Relaxed surfaces of BNH2O (P212121)

Miller indices refer to the conventional cell with roughly a = 4.0 Å, b = 10.2 Å, c = 4.5 Å. A slab's termination, or an adsorbate's site, needn't be the most stable one. Unless it was free, the lattice is the bulk crystal's, which may come from another functional.

A (110) slab (12 B, 24 H, 12 N and 12 O atoms), relaxed in r2SCAN+rVV10:
60
Lattice="4.5427 0 0 0 11.1234 0 0 0 24.2229" pbc="T T F"
H 4.526 9.951 6.511
O 0.596 10.213 7.202
H 2.587 10.546 7.557
H 0.299 8.482 8.017
N 3.106 0.002 8.202
B 4.528 11.048 8.158
O 4.238 7.791 8.327
H 2.253 7.312 8.372
B 0.312 6.548 8.537
N 1.735 6.457 8.523
B 2.58 5.314 8.747
N 4.009 5.431 8.789
O 1.965 4.093 8.909
H 4.532 4.58 8.958
N 0.834 0.626 9.058
B 2.259 0.751 9.089
H 2.562 3.359 9.106
H 0.319 1.189 9.726
O 2.868 1.639 9.955
H 4.209 8.551 10.048
H 2.264 2.016 10.625
O 0.162 8.821 10.84
H 2.147 9.248 11.082
H 4.303 7.212 11.643
B 4.089 9.755 11.675
N 2.664 9.87 11.692
N 1.28 5.161 12.043
H 1.797 6.031 12.007
O 1.528 2.75 12.109
B 2.128 4.015 12.129
B 4.399 5.258 12.094
O 3.799 6.523 12.114
H 4.068 3.241 12.216
N 3.551 4.112 12.18
N 0.393 10.526 12.531
B 1.817 10.641 12.548
H 2.031 2.06 12.58
H 4.419 0.024 13.141
O 2.434 0.452 13.382
H 4.536 7.257 13.598
H 1.938 0.722 14.174
O 0.596 7.634 14.268
H 2.59 8.084 14.497
H 0.291 5.914 15.117
B 4.53 8.522 15.134
N 3.105 8.647 15.165
H 2.261 4.693 15.265
O 4.237 5.179 15.314
N 1.737 3.841 15.434
B 0.308 3.959 15.475
B 2.584 2.725 15.686
N 4.007 2.816 15.7
O 1.967 1.482 15.896
H 4.525 1.961 15.851
N 0.834 9.27 16.021
B 2.257 9.348 16.065
H 2.571 0.791 16.206
H 0.316 9.85 16.666
O 2.867 10.183 17.021
H 2.254 10.445 17.712

A (120) slab (16 B, 32 H, 16 N and 16 O atoms), relaxed in r2SCAN+rVV10 with the first 28 atoms held:
80
Lattice="4.5427 0 0 0 12.8415 0 0 0 27.0702" pbc="T T F"
O 4.065 7.726 10.889
H 2.196 1.591 11.403
B 4.413 10.934 11.479
N 2.988 11.039 11.529
N 0.716 11.438 12.515
H 4.468 8.044 12.642
B 2.141 11.542 12.566
O 1.794 1.91 13.156
H 2.347 1.128 13.344
H 0.201 11.853 13.282
H 4.342 2.356 13.377
B 2.402 3.135 13.43
O 0.478 8.128 13.441
N 3.826 3.217 13.512
N 1.555 4.281 13.559
B 0.13 4.363 13.64
O 2.749 12.211 13.629
H 2.071 5.142 13.693
H 0.075 6.37 13.727
H 2.472 8.486 13.788
O 4.065 5.588 13.915
H 2.196 12.295 14.429
B 4.413 8.797 14.505
N 2.988 8.901 14.555
N 0.716 9.301 15.541
B 2.141 9.405 15.591
H 4.468 5.907 15.667
O 1.794 12.614 16.181
H 4.371 11.738 6.922
O 0.453 12.047 7.581
H 2.438 12.454 7.892
N 2.965 0.08 8.617
B 4.39 12.824 8.572
N 0.695 0.607 9.535
B 2.121 0.694 9.603
H 4.503 10.327 9.588
H 0.177 1.114 10.243
H 2.368 3.275 10.157
O 1.778 4.04 10.171
H 4.348 4.49 10.359
B 2.394 5.247 10.417
O 0.484 10.283 10.394
N 3.823 5.347 10.491
O 2.74 1.414 10.611
N 1.55 6.402 10.577
B 0.127 6.483 10.636
H 2.069 7.254 10.742
H 0.087 8.491 10.688
H 2.471 10.625 10.764
H 4.341 0.237 16.314
H 0.2 9.729 16.3
B 2.402 1.007 16.44
H 2.361 11.846 16.369
N 3.824 1.094 16.468
O 0.487 6.069 16.451
N 1.554 2.144 16.608
B 0.124 2.239 16.659
H 2.079 3.003 16.726
O 2.756 10.061 16.661
H 2.474 6.429 16.798
O 4.055 3.448 16.932
H 0.105 4.211 16.899
B 4.417 6.699 17.516
H 2.219 10.147 17.466
N 2.992 6.81 17.583
N 0.721 7.182 18.573
B 2.144 7.256 18.634
O 2.137 10.528 19.346
H 0.201 7.558 19.353
N 1.907 0.083 19.526
H 2.719 9.766 19.475
H 0.156 11.009 19.466
B 2.754 11.78 19.48
N 4.176 11.872 19.537
B 0.48 0.191 19.578
H 2.434 0.948 19.567
H 0.464 2.164 19.567
O 4.41 1.424 19.698
O 2.756 7.814 19.772
H 2.13 7.936 20.491
